Relaxed structures from a DFT study of PF3 adsorbed on Mo(110) precovered with 4.6 N per nm²

They can include metastable forms and reference structures, such as a clean host or a free molecule. Learned potentials proposed many of the starting structures, and made any amorphous part.

A slab (Mo100N8), relaxed in rev-vdW-DF2 with the first 50 atoms held:
108
Lattice="13.6343 0 0 -4.5448 12.8545 0 0 0 22.5" pbc="T T F"
Mo 0 0 6
Mo 2.727 0 6
Mo 5.454 0 6
Mo 8.181 0 6
Mo 10.907 0 6
Mo -0.909 2.571 6
Mo 1.818 2.571 6
Mo 4.545 2.571 6
Mo 7.272 2.571 6
Mo 9.998 2.571 6
Mo -1.818 5.142 6
Mo 0.909 5.142 6
Mo 3.636 5.142 6
Mo 6.363 5.142 6
Mo 9.089 5.142 6
Mo -2.727 7.713 6
Mo 0 7.713 6
Mo 2.727 7.713 6
Mo 5.454 7.713 6
Mo 8.181 7.713 6
Mo -3.636 10.284 6
Mo -0.909 10.284 6
Mo 1.818 10.284 6
Mo 4.545 10.284 6
Mo 7.272 10.284 6
Mo 0.909 1.286 8.226
Mo 3.636 1.286 8.226
Mo 6.363 1.286 8.226
Mo 9.089 1.286 8.226
Mo 11.816 1.286 8.226
Mo 0 3.856 8.226
Mo 2.727 3.856 8.226
Mo 5.454 3.856 8.226
Mo 8.181 3.856 8.226
Mo 10.907 3.856 8.226
Mo -0.909 6.427 8.226
Mo 1.818 6.427 8.226
Mo 4.545 6.427 8.226
Mo 7.272 6.427 8.226
Mo 9.999 6.427 8.226
Mo -1.818 8.998 8.226
Mo 0.909 8.998 8.226
Mo 3.636 8.998 8.226
Mo 6.363 8.998 8.226
Mo 9.089 8.998 8.226
Mo -2.727 11.569 8.226
Mo 0 11.569 8.226
Mo 2.727 11.569 8.226
Mo 5.454 11.569 8.226
Mo 8.181 11.569 8.226
Mo 5.481 0.028 10.431
Mo 10.91 0.004 10.418
Mo 4.501 2.561 10.44
Mo 12.715 2.556 10.419
Mo 0.906 5.138 10.445
Mo 6.374 5.147 10.412
Mo 2.728 7.715 10.417
Mo 8.198 7.748 10.431
Mo 10.913 7.668 10.44
Mo -0.908 10.296 10.412
Mo 4.547 10.286 10.437
Mo 7.262 10.293 10.434
Mo 3.647 12.848 10.434
Mo 1.8 2.574 10.466
Mo 7.252 2.598 10.495
Mo 9.978 2.585 10.459
Mo -1.809 5.126 10.466
Mo 3.638 5.147 10.518
Mo 9.056 5.139 10.458
Mo 0.004 7.716 10.518
Mo 5.457 7.714 10.48
Mo -3.604 10.274 10.495
Mo 1.818 10.288 10.48
Mo -4.525 12.84 10.459
Mo -1.81 12.822 10.458
Mo 11.769 1.218 12.512
Mo 6.459 1.265 12.548
Mo 9.038 9.082 12.548
Mo 0.898 1.177 12.648
Mo 3.592 1.264 12.635
Mo 10.808 3.809 12.648
Mo 4.651 6.407 12.609
Mo 9.993 6.379 12.636
Mo 7.335 6.666 12.638
Mo 3.652 9.022 12.632
Mo 0.855 9.091 12.609
Mo 5.477 11.602 12.633
Mo 0.204 11.708 12.637
Mo 9.08 1.338 12.682
Mo -0.182 3.598 12.664
Mo 5.245 3.695 12.732
Mo 1.957 6.624 12.651
Mo -1.901 8.748 12.732
Mo 6.364 9.097 12.651
Mo 2.819 11.603 12.651
Mo 8.234 11.578 12.682
Mo 2.435 3.934 12.758
Mo 7.97 4.037 12.812
Mo -0.739 6.178 12.758
Mo -2.487 11.432 12.812
N 0.898 5.126 13.481
N 6.373 5.144 13.499
N -0.911 10.294 13.499
N 3.787 2.878 13.74
N 9.376 2.972 13.731
N -2.184 7.101 13.74
N -3.959 12.402 13.731
N 4.559 10.306 13.757

A slab (Mo100N8), relaxed in rev-vdW-DF2 with the first 50 atoms held:
108
Lattice="13.6343 0 0 -4.5448 12.8545 0 0 0 22.5" pbc="T T F"
Mo 0 0 6
Mo 2.727 0 6
Mo 5.454 0 6
Mo 8.181 0 6
Mo 10.907 0 6
Mo -0.909 2.571 6
Mo 1.818 2.571 6
Mo 4.545 2.571 6
Mo 7.272 2.571 6
Mo 9.998 2.571 6
Mo -1.818 5.142 6
Mo 0.909 5.142 6
Mo 3.636 5.142 6
Mo 6.363 5.142 6
Mo 9.089 5.142 6
Mo -2.727 7.713 6
Mo 0 7.713 6
Mo 2.727 7.713 6
Mo 5.454 7.713 6
Mo 8.181 7.713 6
Mo -3.636 10.284 6
Mo -0.909 10.284 6
Mo 1.818 10.284 6
Mo 4.545 10.284 6
Mo 7.272 10.284 6
Mo 0.909 1.286 8.226
Mo 3.636 1.286 8.226
Mo 6.363 1.286 8.226
Mo 9.089 1.286 8.226
Mo 11.816 1.286 8.226
Mo 0 3.856 8.226
Mo 2.727 3.856 8.226
Mo 5.454 3.856 8.226
Mo 8.181 3.856 8.226
Mo 10.907 3.856 8.226
Mo -0.909 6.427 8.226
Mo 1.818 6.427 8.226
Mo 4.545 6.427 8.226
Mo 7.272 6.427 8.226
Mo 9.999 6.427 8.226
Mo -1.818 8.998 8.226
Mo 0.909 8.998 8.226
Mo 3.636 8.998 8.226
Mo 6.363 8.998 8.226
Mo 9.089 8.998 8.226
Mo -2.727 11.569 8.226
Mo 0 11.569 8.226
Mo 2.727 11.569 8.226
Mo 5.454 11.569 8.226
Mo 8.181 11.569 8.226
Mo 5.468 0.029 10.449
Mo 10.94 0.003 10.408
Mo 12.734 2.54 10.407
Mo 7.269 2.601 10.427
Mo 9.997 2.572 10.448
Mo 0.903 5.143 10.44
Mo 6.362 5.142 10.407
Mo 9.061 5.135 10.428
Mo 2.705 7.729 10.388
Mo 10.885 7.691 10.45
Mo -0.931 10.299 10.39
Mo 4.542 10.29 10.44
Mo 8.191 0.012 10.485
Mo 1.829 2.587 10.464
Mo 4.546 2.586 10.458
Mo 11.807 5.127 10.485
Mo 3.63 5.159 10.498
Mo -0.02 7.721 10.51
Mo 5.435 7.712 10.498
Mo 8.167 7.707 10.458
Mo -3.607 10.274 10.471
Mo 1.802 10.299 10.509
Mo 7.26 10.268 10.464
Mo -4.509 12.83 10.454
Mo -1.798 12.832 10.471
Mo 9.113 1.346 12.592
Mo 11.742 1.338 12.573
Mo 3.601 1.367 12.632
Mo -0.152 3.631 12.642
Mo 10.86 3.814 12.592
Mo 5.428 3.857 12.643
Mo 8.167 3.866 12.572
Mo 4.548 6.425 12.572
Mo 7.262 6.452 12.642
Mo 1.9 6.567 12.624
Mo 3.531 8.874 12.624
Mo 9.001 9.005 12.632
Mo 0.795 9.079 12.584
Mo 5.617 11.787 12.643
Mo 0.933 1.21 12.652
Mo 6.482 1.299 12.655
Mo 10.025 6.311 12.656
Mo -1.952 8.722 12.72
Mo 8.259 11.572 12.652
Mo 0.217 11.788 12.719
Mo 2.5 3.969 12.791
Mo -0.702 6.191 12.787
Mo 6.182 9.174 12.791
Mo -2.542 11.438 12.754
Mo 3.019 11.454 12.786
N -0.955 10.316 13.377
N 0.923 5.079 13.56
N 4.61 10.291 13.56
N 3.977 2.984 13.683
N 7.602 8.111 13.684
N -3.987 12.46 13.716
N -2.177 7.068 13.755
N 1.7 12.553 13.754

A slab (Mo100N8), relaxed in rev-vdW-DF2 with the first 50 atoms held:
108
Lattice="13.6343 0 0 -4.5448 12.8545 0 0 0 22.5" pbc="T T F"
Mo 0 0 6
Mo 2.727 0 6
Mo 5.454 0 6
Mo 8.181 0 6
Mo 10.907 0 6
Mo -0.909 2.571 6
Mo 1.818 2.571 6
Mo 4.545 2.571 6
Mo 7.272 2.571 6
Mo 9.998 2.571 6
Mo -1.818 5.142 6
Mo 0.909 5.142 6
Mo 3.636 5.142 6
Mo 6.363 5.142 6
Mo 9.089 5.142 6
Mo -2.727 7.713 6
Mo 0 7.713 6
Mo 2.727 7.713 6
Mo 5.454 7.713 6
Mo 8.181 7.713 6
Mo -3.636 10.284 6
Mo -0.909 10.284 6
Mo 1.818 10.284 6
Mo 4.545 10.284 6
Mo 7.272 10.284 6
Mo 0.909 1.286 8.226
Mo 3.636 1.286 8.226
Mo 6.363 1.286 8.226
Mo 9.089 1.286 8.226
Mo 11.816 1.286 8.226
Mo 0 3.856 8.226
Mo 2.727 3.856 8.226
Mo 5.454 3.856 8.226
Mo 8.181 3.856 8.226
Mo 10.907 3.856 8.226
Mo -0.909 6.427 8.226
Mo 1.818 6.427 8.226
Mo 4.545 6.427 8.226
Mo 7.272 6.427 8.226
Mo 9.999 6.427 8.226
Mo -1.818 8.998 8.226
Mo 0.909 8.998 8.226
Mo 3.636 8.998 8.226
Mo 6.363 8.998 8.226
Mo 9.089 8.998 8.226
Mo -2.727 11.569 8.226
Mo 0 11.569 8.226
Mo 2.727 11.569 8.226
Mo 5.454 11.569 8.226
Mo 8.181 11.569 8.226
Mo 5.473 0.044 10.403
Mo 8.197 0.008 10.431
Mo 12.711 2.539 10.422
Mo 1.79 2.589 10.445
Mo 4.495 2.567 10.424
Mo 0.884 5.149 10.412
Mo 6.348 5.147 10.439
Mo 2.74 7.736 10.449
Mo 8.211 7.731 10.421
Mo 10.918 7.665 10.44
Mo -0.901 10.299 10.412
Mo 4.551 10.301 10.446
Mo 7.27 10.289 10.436
Mo 6.369 12.841 10.434
Mo 7.249 2.593 10.486
Mo 9.982 2.571 10.455
Mo -1.808 5.117 10.469
Mo 9.057 5.128 10.456
Mo 3.615 5.155 10.512
Mo 0.012 7.704 10.522
Mo 5.458 7.725 10.503
Mo -3.594 10.277 10.485
Mo 1.832 10.292 10.491
Mo -4.532 12.833 10.46
Mo -1.81 12.845 10.484
Mo 11.779 1.198 12.517
Mo 3.58 1.282 12.575
Mo 6.363 1.325 12.574
Mo 9.083 1.345 12.646
Mo -0.122 3.587 12.634
Mo 10.827 3.787 12.645
Mo 2.562 3.882 12.606
Mo 10.026 6.361 12.63
Mo 6.468 9.048 12.585
Mo 0.762 9.132 12.594
Mo 9.076 9.088 12.552
Mo 2.713 11.714 12.605
Mo 0.116 11.754 12.622
Mo 0.937 1.171 12.666
Mo 5.271 3.665 12.651
Mo 1.997 6.636 12.722
Mo 7.414 6.662 12.664
Mo -1.886 8.742 12.745
Mo 5.436 11.556 12.66
Mo 8.243 11.576 12.702
Mo 7.968 4.035 12.797
Mo -0.721 6.167 12.771
Mo 4.798 6.314 12.754
Mo 3.693 9.062 12.805
Mo -2.516 11.389 12.829
N 0.933 5.101 13.435
N 6.376 5.134 13.497
N -0.908 10.294 13.534
N 9.363 2.974 13.708
N -2.175 7.097 13.746
N 3.491 7.363 13.757
N 4.045 10.7 13.774
N -3.963 12.411 13.755

A slab (Mo100N8), relaxed in rev-vdW-DF2 with the first 50 atoms held:
108
Lattice="13.6343 0 0 -4.5448 12.8545 0 0 0 22.5" pbc="T T F"
Mo 0 0 6
Mo 2.727 0 6
Mo 5.454 0 6
Mo 8.181 0 6
Mo 10.907 0 6
Mo -0.909 2.571 6
Mo 1.818 2.571 6
Mo 4.545 2.571 6
Mo 7.272 2.571 6
Mo 9.998 2.571 6
Mo -1.818 5.142 6
Mo 0.909 5.142 6
Mo 3.636 5.142 6
Mo 6.363 5.142 6
Mo 9.089 5.142 6
Mo -2.727 7.713 6
Mo 0 7.713 6
Mo 2.727 7.713 6
Mo 5.454 7.713 6
Mo 8.181 7.713 6
Mo -3.636 10.284 6
Mo -0.909 10.284 6
Mo 1.818 10.284 6
Mo 4.545 10.284 6
Mo 7.272 10.284 6
Mo 0.909 1.286 8.226
Mo 3.636 1.286 8.226
Mo 6.363 1.286 8.226
Mo 9.089 1.286 8.226
Mo 11.816 1.286 8.226
Mo 0 3.856 8.226
Mo 2.727 3.856 8.226
Mo 5.454 3.856 8.226
Mo 8.181 3.856 8.226
Mo 10.907 3.856 8.226
Mo -0.909 6.427 8.226
Mo 1.818 6.427 8.226
Mo 4.545 6.427 8.226
Mo 7.272 6.427 8.226
Mo 9.999 6.427 8.226
Mo -1.818 8.998 8.226
Mo 0.909 8.998 8.226
Mo 3.636 8.998 8.226
Mo 6.363 8.998 8.226
Mo 9.089 8.998 8.226
Mo -2.727 11.569 8.226
Mo 0 11.569 8.226
Mo 2.727 11.569 8.226
Mo 5.454 11.569 8.226
Mo 8.181 11.569 8.226
Mo 5.485 0.015 10.438
Mo 10.912 0.014 10.406
Mo 4.502 2.551 10.444
Mo 9.976 2.587 10.45
Mo 12.713 2.562 10.406
Mo -1.801 5.129 10.432
Mo 0.923 5.13 10.436
Mo 6.379 5.13 10.393
Mo 2.731 7.71 10.408
Mo 10.904 7.678 10.438
Mo 8.185 7.76 10.444
Mo -0.905 10.281 10.436
Mo 4.561 10.274 10.436
Mo 3.653 12.843 10.432
Mo 1.801 2.569 10.467
Mo 7.253 2.596 10.495
Mo 3.642 5.14 10.522
Mo 9.06 5.151 10.495
Mo 0.009 7.706 10.472
Mo 5.458 7.707 10.522
Mo -3.596 10.283 10.464
Mo 1.827 10.278 10.472
Mo 7.267 10.301 10.467
Mo -4.524 12.84 10.462
Mo -1.804 12.817 10.464
Mo 11.784 1.308 12.504
Mo 3.603 1.243 12.638
Mo 6.462 1.252 12.556
Mo -0.188 3.679 12.641
Mo -0.826 6.257 12.634
Mo 10.063 6.345 12.556
Mo 4.633 6.365 12.6
Mo 1.872 6.567 12.631
Mo 3.522 8.9 12.631
Mo 9.119 9.044 12.638
Mo 0.813 9.066 12.605
Mo 2.915 11.548 12.634
Mo 5.559 11.806 12.641
Mo 0.898 1.192 12.652
Mo 9.052 1.387 12.684
Mo 5.233 3.673 12.725
Mo 10.799 3.858 12.684
Mo 7.371 6.696 12.725
Mo -1.874 8.741 12.656
Mo 8.265 11.611 12.652
Mo 0.223 11.708 12.656
Mo 2.426 3.912 12.782
Mo 7.943 4.025 12.82
Mo 6.21 9.264 12.782
Mo -2.482 11.396 12.798
N 0.869 5.124 13.547
N 6.357 5.146 13.458
N -0.901 10.278 13.493
N 4.548 10.328 13.547
N -3.92 12.413 13.716
N 3.795 2.855 13.752
N 9.387 3.003 13.754
N 7.663 8.325 13.752

A slab (F3Mo100N8P), relaxed in rev-vdW-DF2 with the first 50 atoms held:
112
Lattice="13.6343 0 0 -4.5448 12.8545 0 0 0 22.5" pbc="T T F"
Mo 0 0 6
Mo 2.727 0 6
Mo 5.454 0 6
Mo 8.181 0 6
Mo 10.907 0 6
Mo -0.909 2.571 6
Mo 1.818 2.571 6
Mo 4.545 2.571 6
Mo 7.272 2.571 6
Mo 9.998 2.571 6
Mo -1.818 5.142 6
Mo 0.909 5.142 6
Mo 3.636 5.142 6
Mo 6.363 5.142 6
Mo 9.089 5.142 6
Mo -2.727 7.713 6
Mo 0 7.713 6
Mo 2.727 7.713 6
Mo 5.454 7.713 6
Mo 8.181 7.713 6
Mo -3.636 10.284 6
Mo -0.909 10.284 6
Mo 1.818 10.284 6
Mo 4.545 10.284 6
Mo 7.272 10.284 6
Mo 0.909 1.286 8.226
Mo 3.636 1.286 8.226
Mo 6.363 1.286 8.226
Mo 9.089 1.286 8.226
Mo 11.816 1.286 8.226
Mo 0 3.856 8.226
Mo 2.727 3.856 8.226
Mo 5.454 3.856 8.226
Mo 8.181 3.856 8.226
Mo 10.907 3.856 8.226
Mo -0.909 6.427 8.226
Mo 1.818 6.427 8.226
Mo 4.545 6.427 8.226
Mo 7.272 6.427 8.226
Mo 9.999 6.427 8.226
Mo -1.818 8.998 8.226
Mo 0.909 8.998 8.226
Mo 3.636 8.998 8.226
Mo 6.363 8.998 8.226
Mo 9.089 8.998 8.226
Mo -2.727 11.569 8.226
Mo 0 11.569 8.226
Mo 2.727 11.569 8.226
Mo 5.454 11.569 8.226
Mo 8.181 11.569 8.226
Mo 8.212 0.002 10.409
Mo 10.007 2.541 10.409
Mo 4.535 2.586 10.403
Mo 3.647 5.134 10.415
Mo 6.345 5.146 10.403
Mo 11.81 5.144 10.439
Mo -0.022 7.729 10.389
Mo 1.814 10.289 10.439
Mo 9.975 10.3 10.389
Mo 2.742 0.029 10.454
Mo 5.464 0.012 10.484
Mo -0.899 2.588 10.465
Mo 1.819 2.587 10.464
Mo 7.264 2.576 10.451
Mo 9.081 5.128 10.485
Mo 0.905 5.158 10.495
Mo 2.71 7.711 10.495
Mo 5.439 7.707 10.464
Mo 8.158 7.689 10.454
Mo 10.887 7.722 10.509
Mo -0.925 10.299 10.509
Mo 4.532 10.268 10.465
Mo 7.299 10.272 10.473
Mo -4.525 12.833 10.473
Mo 6.399 12.829 10.456
Mo 3.764 1.302 12.643
Mo 6.402 1.338 12.595
Mo 9.022 1.333 12.572
Mo 0.875 1.376 12.634
Mo 10.757 3.631 12.647
Mo 8.144 3.801 12.595
Mo 2.682 3.865 12.649
Mo 5.437 3.869 12.637
Mo 7.298 6.301 12.644
Mo 1.812 6.431 12.566
Mo 4.522 6.467 12.649
Mo -0.833 6.573 12.624
Mo 0.797 8.878 12.624
Mo 6.266 9.001 12.635
Mo -1.939 9.084 12.584
Mo 2.889 11.786 12.646
Mo 11.838 1.214 12.654
Mo 8.953 8.723 12.724
Mo 5.529 11.574 12.654
Mo -2.513 11.79 12.724
Mo -0.233 3.976 12.794
Mo 10.203 6.193 12.779
Mo 3.445 9.179 12.794
Mo 8.363 11.44 12.755
Mo 0.289 11.454 12.78
N 9.946 10.32 13.382
N 11.825 5.085 13.563
N 1.874 10.295 13.563
N 1.241 2.998 13.691
N 8.723 7.067 13.745
N 4.859 8.115 13.691
N 6.918 12.462 13.716
N -1.028 12.559 13.745
P 5.301 3.976 14.989
F 4.147 4.788 15.728
F 5.141 2.64 15.837
F 6.506 4.59 15.826

A slab (F3Mo100N8P), relaxed in rev-vdW-DF2 with the first 50 atoms held:
112
Lattice="13.6343 0 0 -4.5448 12.8545 0 0 0 22.5" pbc="T T F"
Mo 0 0 6
Mo 2.727 0 6
Mo 5.454 0 6
Mo 8.181 0 6
Mo 10.907 0 6
Mo -0.909 2.571 6
Mo 1.818 2.571 6
Mo 4.545 2.571 6
Mo 7.272 2.571 6
Mo 9.998 2.571 6
Mo -1.818 5.142 6
Mo 0.909 5.142 6
Mo 3.636 5.142 6
Mo 6.363 5.142 6
Mo 9.089 5.142 6
Mo -2.727 7.713 6
Mo 0 7.713 6
Mo 2.727 7.713 6
Mo 5.454 7.713 6
Mo 8.181 7.713 6
Mo -3.636 10.284 6
Mo -0.909 10.284 6
Mo 1.818 10.284 6
Mo 4.545 10.284 6
Mo 7.272 10.284 6
Mo 0.909 1.286 8.226
Mo 3.636 1.286 8.226
Mo 6.363 1.286 8.226
Mo 9.089 1.286 8.226
Mo 11.816 1.286 8.226
Mo 0 3.856 8.226
Mo 2.727 3.856 8.226
Mo 5.454 3.856 8.226
Mo 8.181 3.856 8.226
Mo 10.907 3.856 8.226
Mo -0.909 6.427 8.226
Mo 1.818 6.427 8.226
Mo 4.545 6.427 8.226
Mo 7.272 6.427 8.226
Mo 9.999 6.427 8.226
Mo -1.818 8.998 8.226
Mo 0.909 8.998 8.226
Mo 3.636 8.998 8.226
Mo 6.363 8.998 8.226
Mo 9.089 8.998 8.226
Mo -2.727 11.569 8.226
Mo 0 11.569 8.226
Mo 2.727 11.569 8.226
Mo 5.454 11.569 8.226
Mo 8.181 11.569 8.226
Mo 13.623 0.014 10.402
Mo -0.898 2.564 10.415
Mo 1.799 2.575 10.404
Mo 7.266 2.573 10.44
Mo 9.067 5.158 10.389
Mo 5.43 7.73 10.389
Mo 10.903 7.718 10.439
Mo -0.877 10.286 10.409
Mo 0.917 12.824 10.408
Mo 2.719 0.006 10.451
Mo 8.19 0.017 10.465
Mo 10.908 0.016 10.463
Mo 4.536 2.556 10.486
Mo 9.995 2.587 10.495
Mo 0.894 5.136 10.465
Mo 3.614 5.118 10.454
Mo 11.8 5.14 10.496
Mo 6.342 5.151 10.509
Mo -0.013 7.698 10.465
Mo 2.754 7.701 10.473
Mo 8.164 7.728 10.509
Mo -3.625 10.296 10.484
Mo 1.855 10.258 10.456
Mo 4.565 10.262 10.474
Mo 7.287 10.312 10.455
Mo 6.214 1.062 12.646
Mo 3.602 1.229 12.596
Mo 0.887 1.294 12.635
Mo 11.771 1.295 12.649
Mo 2.752 3.73 12.642
Mo 10.903 3.86 12.568
Mo 8.257 4.001 12.624
Mo 9.885 6.308 12.624
Mo 1.722 6.43 12.635
Mo 7.149 6.512 12.585
Mo -1.656 9.218 12.647
Mo -2.691 11.625 12.593
Mo -0.068 11.617 12.572
Mo 8.307 11.587 12.646
Mo 5.419 11.659 12.634
Mo -0.023 3.898 12.65
Mo 4.408 6.152 12.724
Mo 0.984 9.003 12.654
Mo 6.576 9.218 12.725
Mo 2.748 11.497 12.654
Mo 8.856 1.405 12.794
Mo 5.658 3.622 12.78
Mo -1.101 6.611 12.795
Mo 3.818 8.869 12.753
Mo 9.379 8.884 12.779
N 5.401 7.749 13.383
N 7.28 2.515 13.565
N -2.672 7.725 13.562
N 10.333 0.426 13.691
N 4.174 4.495 13.744
N 0.313 5.549 13.69
N 2.374 9.89 13.717
N 8.06 9.987 13.745
P 0.772 1.363 14.989
F -0.101 2.459 15.748
F 0.232 0.11 15.806
F 2.098 1.586 15.841

A slab (F3Mo100N8P), relaxed in rev-vdW-DF2 with the first 50 atoms held:
112
Lattice="13.6343 0 0 -4.5448 12.8545 0 0 0 22.5" pbc="T T F"
Mo 0 0 6
Mo 2.727 0 6
Mo 5.454 0 6
Mo 8.181 0 6
Mo 10.907 0 6
Mo -0.909 2.571 6
Mo 1.818 2.571 6
Mo 4.545 2.571 6
Mo 7.272 2.571 6
Mo 9.998 2.571 6
Mo -1.818 5.142 6
Mo 0.909 5.142 6
Mo 3.636 5.142 6
Mo 6.363 5.142 6
Mo 9.089 5.142 6
Mo -2.727 7.713 6
Mo 0 7.713 6
Mo 2.727 7.713 6
Mo 5.454 7.713 6
Mo 8.181 7.713 6
Mo -3.636 10.284 6
Mo -0.909 10.284 6
Mo 1.818 10.284 6
Mo 4.545 10.284 6
Mo 7.272 10.284 6
Mo 0.909 1.286 8.226
Mo 3.636 1.286 8.226
Mo 6.363 1.286 8.226
Mo 9.089 1.286 8.226
Mo 11.816 1.286 8.226
Mo 0 3.856 8.226
Mo 2.727 3.856 8.226
Mo 5.454 3.856 8.226
Mo 8.181 3.856 8.226
Mo 10.907 3.856 8.226
Mo -0.909 6.427 8.226
Mo 1.818 6.427 8.226
Mo 4.545 6.427 8.226
Mo 7.272 6.427 8.226
Mo 9.999 6.427 8.226
Mo -1.818 8.998 8.226
Mo 0.909 8.998 8.226
Mo 3.636 8.998 8.226
Mo 6.363 8.998 8.226
Mo 9.089 8.998 8.226
Mo -2.727 11.569 8.226
Mo 0 11.569 8.226
Mo 2.727 11.569 8.226
Mo 5.454 11.569 8.226
Mo 8.181 11.569 8.226
Mo 13.624 0.015 10.402
Mo -0.898 2.564 10.415
Mo 1.8 2.575 10.403
Mo 7.266 2.573 10.439
Mo 9.067 5.158 10.389
Mo 5.43 7.729 10.389
Mo 10.903 7.718 10.439
Mo -0.878 10.286 10.409
Mo 0.917 12.824 10.409
Mo 2.719 0.006 10.451
Mo 8.19 0.017 10.465
Mo 10.908 0.016 10.464
Mo 4.536 2.557 10.485
Mo 9.994 2.587 10.495
Mo 0.894 5.136 10.465
Mo 3.614 5.118 10.454
Mo 11.8 5.14 10.495
Mo 6.342 5.151 10.509
Mo -0.013 7.698 10.465
Mo 2.754 7.701 10.473
Mo 8.164 7.728 10.509
Mo -3.625 10.296 10.484
Mo 1.854 10.258 10.456
Mo 4.565 10.262 10.474
Mo 7.287 10.312 10.455
Mo 6.213 1.061 12.646
Mo 3.601 1.23 12.596
Mo 0.889 1.296 12.636
Mo 11.771 1.294 12.648
Mo 2.753 3.73 12.643
Mo -0.023 3.897 12.649
Mo 10.903 3.86 12.567
Mo 8.257 4.002 12.624
Mo 9.886 6.307 12.624
Mo 1.722 6.43 12.635
Mo 7.149 6.513 12.585
Mo -1.656 9.216 12.647
Mo -2.689 11.623 12.595
Mo -0.068 11.617 12.572
Mo 8.308 11.586 12.645
Mo 5.42 11.659 12.635
Mo 4.408 6.152 12.724
Mo 0.984 9.002 12.654
Mo 6.576 9.218 12.724
Mo 2.748 11.497 12.654
Mo 8.856 1.405 12.794
Mo 5.659 3.622 12.78
Mo -1.101 6.609 12.794
Mo 3.818 8.869 12.753
Mo 9.379 8.884 12.779
N 5.401 7.749 13.382
N 7.28 2.514 13.564
N -2.671 7.724 13.562
N 10.332 0.426 13.691
N 4.176 4.496 13.744
N 0.314 5.546 13.69
N 2.373 9.891 13.717
N 8.06 9.987 13.745
P 0.767 1.378 14.989
F -0.245 2.351 15.743
F 0.402 0.071 15.817
F 2.053 1.785 15.834

A slab (F3Mo100N8P), relaxed in rev-vdW-DF2 with the first 50 atoms held:
112
Lattice="13.6343 0 0 -4.5448 12.8545 0 0 0 22.5" pbc="T T F"
Mo 0 0 6
Mo 2.727 0 6
Mo 5.454 0 6
Mo 8.181 0 6
Mo 10.907 0 6
Mo -0.909 2.571 6
Mo 1.818 2.571 6
Mo 4.545 2.571 6
Mo 7.272 2.571 6
Mo 9.998 2.571 6
Mo -1.818 5.142 6
Mo 0.909 5.142 6
Mo 3.636 5.142 6
Mo 6.363 5.142 6
Mo 9.089 5.142 6
Mo -2.727 7.713 6
Mo 0 7.713 6
Mo 2.727 7.713 6
Mo 5.454 7.713 6
Mo 8.181 7.713 6
Mo -3.636 10.284 6
Mo -0.909 10.284 6
Mo 1.818 10.284 6
Mo 4.545 10.284 6
Mo 7.272 10.284 6
Mo 0.909 1.286 8.226
Mo 3.636 1.286 8.226
Mo 6.363 1.286 8.226
Mo 9.089 1.286 8.226
Mo 11.816 1.286 8.226
Mo 0 3.856 8.226
Mo 2.727 3.856 8.226
Mo 5.454 3.856 8.226
Mo 8.181 3.856 8.226
Mo 10.907 3.856 8.226
Mo -0.909 6.427 8.226
Mo 1.818 6.427 8.226
Mo 4.545 6.427 8.226
Mo 7.272 6.427 8.226
Mo 9.999 6.427 8.226
Mo -1.818 8.998 8.226
Mo 0.909 8.998 8.226
Mo 3.636 8.998 8.226
Mo 6.363 8.998 8.226
Mo 9.089 8.998 8.226
Mo -2.727 11.569 8.226
Mo 0 11.569 8.226
Mo 2.727 11.569 8.226
Mo 5.454 11.569 8.226
Mo 8.181 11.569 8.226
Mo 2.728 0.012 10.402
Mo 1.839 2.566 10.402
Mo 4.532 2.586 10.432
Mo 9.998 2.555 10.449
Mo 6.321 5.122 10.417
Mo 11.774 5.139 10.433
Mo 0.004 7.705 10.412
Mo 8.175 7.713 10.412
Mo 1.857 10.299 10.418
Mo 3.641 12.851 10.428
Mo 0.007 0.002 10.451
Mo 5.45 0.008 10.454
Mo 10.921 0.008 10.457
Mo 7.266 2.561 10.456
Mo 12.713 2.571 10.493
Mo 0.881 5.143 10.499
Mo 9.068 5.139 10.499
Mo 3.602 5.161 10.461
Mo -2.725 7.72 10.545
Mo 2.707 7.714 10.465
Mo 5.464 7.708 10.469
Mo -3.612 10.298 10.456
Mo -0.891 10.291 10.494
Mo 4.577 10.274 10.455
Mo 7.282 10.251 10.457
Mo 0.045 3.767 12.535
Mo 6.385 1.266 12.629
Mo 9.065 1.298 12.637
Mo 5.458 3.748 12.568
Mo 8.036 3.841 12.599
Mo 7.066 6.217 12.639
Mo 4.452 6.401 12.647
Mo 3.71 9.027 12.639
Mo 1.103 9.234 12.633
Mo 5.462 11.548 12.639
Mo 8.168 11.58 12.608
Mo 0.064 11.653 12.596
Mo 2.697 11.702 12.575
Mo 0.965 1.298 12.655
Mo 3.628 1.287 12.663
Mo 2.71 3.89 12.672
Mo -1.095 6.203 12.717
Mo 9.686 6.54 12.739
Mo -1.497 8.89 12.737
Mo 9.299 9.228 12.742
Mo -2.596 11.576 12.662
Mo 11.835 1.268 12.797
Mo 10.796 3.858 12.78
Mo 1.632 6.58 12.772
Mo 6.54 8.882 12.754
N 0.061 7.69 13.448
N 8.111 7.755 13.436
N 13.317 0.23 13.716
N 3.026 5.517 13.711
N 5.123 9.922 13.688
N -2.8 9.954 13.738
N 10.414 2.209 13.773
N 11.01 5.542 13.753
P 3.648 1.353 15.021
F 5.017 1.549 15.81
F 2.832 2.464 15.816
F 3.123 0.109 15.858
